Relaxed structures from a DFT study of the fcc Cu(111) / 4 atomic planes of rock-salt TaC(001) / fcc Cu(111) junction

They can include metastable forms and reference structures, such as a clean host or a free molecule. Learned potentials proposed many of the starting structures, and made any amorphous part.

One of the parted halves (C20Cu45Ta20), relaxed in r2SCAN with the first 18 atoms held:
85
Lattice="4.4068 0 0 -2.2034 11.3033 0 0 0 42" pbc="T T F"
Cu 2.861 0 6.5
Cu 0.658 1.256 6.5
Cu 2.861 2.512 6.5
Cu 0.658 3.768 6.5
Cu 2.861 5.024 6.5
Cu 0.658 6.28 6.5
Cu 2.861 7.536 6.5
Cu 0.658 8.791 6.5
Cu -1.545 10.047 6.5
Cu 1.408 0 8.565
Cu 3.611 1.256 8.565
Cu 1.408 2.512 8.565
Cu 3.611 3.768 8.565
Cu 1.408 5.024 8.565
Cu -0.796 6.28 8.565
Cu 1.408 7.536 8.565
Cu -0.796 8.791 8.565
Cu 1.408 10.047 8.565
Cu 4.337 0.019 10.637
Cu 2.121 1.258 10.633
Cu -0.047 2.507 10.623
Cu 2.177 3.775 10.59
Cu -0.048 5.043 10.623
Cu 2.12 6.291 10.633
Cu -0.069 7.53 10.641
Cu 2.171 8.793 10.601
Cu -0.033 10.059 10.6
Cu 2.901 2.492 12.644
Cu 0.751 3.776 12.598
Cu 2.896 5.06 12.646
Cu 0.739 8.788 12.612
Cu -1.468 10.066 12.609
Cu 2.844 0.049 12.724
Cu 2.849 7.501 12.725
Cu 0.64 1.231 12.82
Cu 0.641 6.315 12.828
Cu -0.705 3.78 14.504
Cu -0.706 8.777 14.538
Cu 1.499 10.091 14.541
Cu 1.493 2.541 14.691
Cu 1.494 5.009 14.71
Cu 1.483 7.66 15.009
Cu -0.719 11.206 15.019
Cu 3.682 1.326 15.106
Cu -0.725 6.241 15.108
C 1.447 3.794 17.1
Ta 3.648 3.795 17.148
C 1.448 8.303 17.09
C -0.755 10.586 17.093
C 3.651 1.533 17.161
Ta 1.446 1.555 17.217
Ta 1.447 6.033 17.22
C -0.756 6.054 17.164
Ta -0.757 8.3 17.171
Ta 1.446 10.588 17.172
C 1.447 1.535 19.329
C 3.65 3.793 19.305
C 1.447 6.052 19.331
C -0.756 8.317 19.302
C 1.447 10.573 19.303
Ta 3.651 1.541 19.411
Ta 1.446 3.793 19.42
Ta -0.756 6.046 19.413
Ta 1.447 8.323 19.397
Ta -0.757 10.567 19.396
Ta 1.447 1.531 21.529
Ta 3.649 3.794 21.548
Ta 1.446 6.055 21.53
Ta -0.757 8.308 21.527
Ta 1.446 10.582 21.526
C 3.649 1.532 21.62
C 1.446 3.793 21.628
C -0.758 6.055 21.62
C 1.446 8.313 21.612
C -0.758 10.577 21.611
Ta 3.649 1.533 23.679
Ta 1.445 3.793 23.683
Ta -0.757 6.054 23.679
Ta 1.446 8.319 23.671
Ta -0.758 10.571 23.671
C 1.446 1.53 23.866
C 3.65 3.793 23.876
C 1.446 6.056 23.867
C -0.757 8.317 23.859
C 1.446 10.573 23.859

One of the parted halves (Cu45), relaxed in r2SCAN with the first 18 atoms held:
45
Lattice="4.4068 0 0 -2.2034 11.3033 0 0 0 42" pbc="T T F"
Cu 3.689 1.048 32.389
Cu 1.486 2.304 32.389
Cu 3.689 3.56 32.389
Cu 1.486 4.816 32.389
Cu -0.717 6.072 32.389
Cu 1.486 7.328 32.389
Cu -0.717 8.584 32.389
Cu 1.486 9.84 32.389
Cu -0.717 11.096 32.389
Cu 2.236 1.048 34.453
Cu 0.032 2.304 34.453
Cu 2.236 3.56 34.453
Cu 0.032 4.816 34.453
Cu 2.236 6.072 34.453
Cu 0.032 7.328 34.453
Cu 2.236 8.584 34.453
Cu 0.032 9.84 34.453
Cu 2.236 11.096 34.453
Cu 3.653 1.061 26.232
Cu 1.449 2.317 26.231
Cu 3.651 3.572 26.232
Cu 1.447 4.828 26.234
Cu -0.756 6.084 26.233
Cu 1.45 7.34 26.233
Cu -0.755 8.596 26.233
Cu 1.45 9.852 26.231
Cu -0.754 11.108 26.233
Cu 2.2 1.054 28.273
Cu -0.003 2.31 28.272
Cu 2.2 3.565 28.273
Cu -0.005 4.821 28.274
Cu 2.199 6.078 28.273
Cu -0.004 7.333 28.273
Cu 2.199 8.59 28.273
Cu -0.003 9.846 28.272
Cu 2.199 11.101 28.273
Cu 0.741 1.051 30.331
Cu 2.945 2.307 30.331
Cu 0.741 3.563 30.331
Cu 2.945 4.819 30.332
Cu 0.741 6.074 30.332
Cu 2.944 7.331 30.332
Cu 0.741 8.587 30.331
Cu -1.462 9.843 30.331
Cu 0.741 11.099 30.331
